Relaxed surfaces of MnHg2ZnTe4 (I-42m)

Miller indices refer to the conventional cell with roughly a = 6.4 Å, c = 12.6 Å. A slab's termination, or an adsorbate's site, needn't be the most stable one. Unless it was free, the lattice is the bulk crystal's, which may come from another functional.

A (001) slab (4 Hg, 2 Mn, 8 Te and 2 Zn atoms), relaxed in r2SCAN+rVV10:
16
Lattice="6.3763 0 0 0 6.3763 0 0 0 26.9025" pbc="T T F"
Hg 0 3.188 8.563
Te 4.472 1.381 8.746
Te 1.904 4.996 8.746
Mn 0 0 10.246
Zn 3.188 3.188 10.294
Te 1.545 1.693 11.763
Te 4.831 4.683 11.763
Hg 3.188 0 13.257
Hg 0 3.188 13.646
Te 4.733 1.495 15.139
Te 1.643 4.881 15.139
Zn 0 0 16.61
Mn 3.188 3.188 16.656
Te 1.285 1.808 18.155
Te 5.092 4.569 18.155
Hg 3.188 0 18.344

A (102) slab (12 Hg, 6 Mn, 24 Te and 6 Zn atoms), relaxed in r2SCAN+rVV10:
48
Lattice="6.3763 0 0 0 17.9431 0 0 0 25.7082" pbc="T T F"
Te 4.854 2.179 6.894
Te 4.909 11.07 6.961
Te 4.697 6.862 7.076
Te 4.588 15.721 7.138
Hg 5.985 4.539 7.84
Zn 6.012 8.925 7.902
Hg 6.001 13.454 7.873
Mn 5.944 17.899 7.933
Hg 3.342 2.187 9.228
Hg 3.294 11.165 9.221
Mn 3.297 6.7 9.39
Zn 3.283 15.669 9.399
Te 1.652 8.874 9.507
Te 1.727 17.813 9.524
Te 1.708 4.49 9.659
Te 1.747 13.508 9.659
Te 4.952 6.593 11.587
Te 4.872 15.609 11.558
Te 4.857 2.328 11.69
Te 4.769 11.245 11.737
Zn 0.106 4.419 11.792
Mn 0.075 13.387 11.824
Hg 0.078 0.019 11.866
Hg 0.068 9.004 11.908
Hg 3.257 6.587 13.799
Hg 3.27 15.57 13.842
Mn 3.262 2.203 13.883
Zn 3.294 11.171 13.915
Te 1.581 4.346 13.971
Te 1.67 13.263 14.018
Te 1.765 8.997 14.119
Te 1.685 17.923 14.147
Te 4.936 2.075 16.045
Te 4.897 11.095 16.048
Te 4.843 6.71 16.199
Te 4.919 15.713 16.184
Mn 0.11 8.885 16.316
Zn 0.096 17.859 16.306
Hg 0.107 4.418 16.488
Hg 0.156 13.395 16.483
Hg 2.815 2.129 17.833
Zn 2.827 6.658 17.804
Mn 2.76 15.625 17.776
Hg 2.798 11.044 17.867
Te 1.511 8.721 18.63
Te 1.403 17.804 18.567
Te 1.724 4.513 18.746
Te 1.669 13.404 18.815

A (110) slab (12 Hg, 6 Mn, 24 Te and 6 Zn atoms), relaxed in r2SCAN+rVV10 with the first 16 atoms held:
48
Lattice="9.0174 0 0 0 12.6225 0 0 0 25.6009" pbc="T T F"
Te 0 1.461 11.649
Te 4.509 7.773 11.649
Te 4.509 1.461 11.747
Hg 2.254 3.156 11.698
Hg 6.763 3.156 11.698
Te 0 7.773 11.747
Hg 2.254 9.467 11.698
Hg 6.763 9.467 11.698
Mn 0 0 13.952
Zn 4.509 0 13.952
Te 2.205 4.85 13.952
Te 6.812 4.85 13.952
Zn 0 6.311 13.952
Mn 4.509 6.311 13.952
Te 2.304 11.161 13.952
Te 6.714 11.161 13.952
Te 4.509 1.327 6.986
Te 0 7.638 6.986
Te 0 1.333 7.095
Te 4.509 7.644 7.095
Hg 2.279 2.701 7.826
Hg 6.739 2.701 7.826
Hg 2.23 9.012 7.826
Hg 6.787 9.012 7.826
Zn 0 0.063 9.377
Mn 4.509 0.072 9.379
Mn 0 6.383 9.379
Zn 4.509 6.374 9.377
Te 2.295 4.905 9.481
Te 6.722 4.905 9.481
Te 2.214 11.216 9.481
Te 6.804 11.216 9.481
Te 4.509 1.551 16.088
Te 0 7.862 16.088
Te 0 1.537 16.186
Te 4.509 7.848 16.186
Hg 2.256 3.287 16.343
Hg 6.762 3.287 16.343
Hg 2.253 9.599 16.343
Hg 6.764 9.599 16.343
Mn 0 5.845 17.859
Zn 4.509 5.896 17.887
Zn 0 12.207 17.887
Mn 4.509 12.157 17.859
Te 2.324 4.764 18.717
Te 6.694 4.764 18.717
Te 2.185 11.075 18.717
Te 6.832 11.075 18.717

A (101) slab (8 Hg, 4 Mn, 16 Te and 4 Zn atoms), relaxed in r2SCAN+rVV10:
32
Lattice="6.3763 0 0 0 14.1416 0 0 0 25.6627" pbc="T T F"
Te 1.136 13.5 7.538
Te 4.64 6.266 7.725
Zn 0.065 7.731 8.513
Te 4.56 1.875 8.925
Hg 3.047 12.574 9.036
Hg 5.978 4.17 9.158
Te 1.879 9.272 9.165
Mn 0.03 0.08 9.849
Mn 3.219 7.017 9.948
Te 1.669 4.937 10.799
Te 4.925 12.07 10.885
Hg 3.464 2.592 11.356
Hg 0.203 9.656 11.395
Te 1.632 0.563 12.083
Te 4.849 7.569 12.092
Zn 0.098 5.568 12.828
Zn 3.287 12.769 12.833
Te 4.821 3.633 13.581
Te 1.661 10.768 13.568
Hg 0.278 1.605 14.309
Hg 3.39 8.68 14.265
Te 1.737 6.266 14.775
Te 4.857 13.402 14.863
Mn 0.03 11.321 15.711
Mn 3.22 4.119 15.815
Hg 2.79 0.026 16.504
Te 5.067 9.066 16.493
Hg 6.234 5.767 16.626
Te 1.374 2.323 16.74
Zn 3.253 10.606 17.147
Te 1.451 12.072 17.935
Te 4.321 4.851 18.127

A (211) slab (16 Hg, 8 Mn, 32 Te and 8 Zn atoms), relaxed in r2SCAN+rVV10 with the first 24 atoms held:
64
Lattice="14.1416 0 0 5.75 13.0469 0 0 0 25.099" pbc="T T F"
Zn 8.508 5.599 10.617
Zn 18.454 12.122 10.617
Te 12.103 1.627 10.975
Te 7.907 8.15 10.975
Hg 4.254 4.358 11.312
Hg 14.2 10.881 11.312
Te 7.641 0.511 11.68
Te 3.445 7.034 11.68
Mn 14.142 3.116 12.008
Mn 9.946 9.64 12.008
Te 13.572 5.756 12.396
Te 9.376 12.279 12.396
Hg 9.887 1.875 12.703
Hg 5.692 8.398 12.703
Te 9.11 4.572 12.979
Te 4.914 11.095 12.979
Zn 5.633 0.634 13.398
Zn 15.579 7.157 13.398
Te 5.032 3.185 13.756
Te 14.978 9.708 13.756
Hg 11.325 5.916 14.094
Hg 7.129 12.439 14.094
Te 14.712 2.069 14.461
Te 10.516 8.592 14.461
Te 8.867 1.564 7.186
Te 4.671 8.088 7.186
Te 4.776 0.225 7.85
Te 14.721 6.749 7.85
Hg 5.607 5.831 8.115
Hg 15.553 12.355 8.115
Te 10.267 5.568 8.617
Te 6.071 12.092 8.617
Hg 10.642 2.877 9.018
Zn 15.47 4.748 9.034
Hg 6.446 9.4 9.018
Zn 11.274 11.272 9.034
Mn 6.932 1.278 9.15
Mn 16.877 7.801 9.15
Te 6.566 3.973 9.71
Te 16.512 10.496 9.71
Hg 12.617 6.268 9.863
Hg 8.421 12.791 9.863
Te 2.096 2.778 10.271
Te 12.042 9.301 10.271
Mn 7.092 4.751 14.884
Mn 17.038 11.275 14.884
Te 10.345 0.752 15.201
Te 6.149 7.276 15.201
Zn 12.324 2.382 15.44
Zn 8.129 8.906 15.44
Te 16.132 5.874 15.626
Te 11.936 12.398 15.626
Hg 3.222 2.99 15.874
Hg 13.168 9.514 15.874
Te 11.708 4.606 16.548
Te 7.513 11.129 16.548
Hg 7.142 1.677 16.603
Hg 17.088 8.201 16.603
Mn 13.735 6.301 16.897
Mn 9.539 12.824 16.897
Te 7.654 4.109 17.372
Te 17.599 10.633 17.372
Te 3.268 1.935 18.298
Te 13.214 8.458 18.298
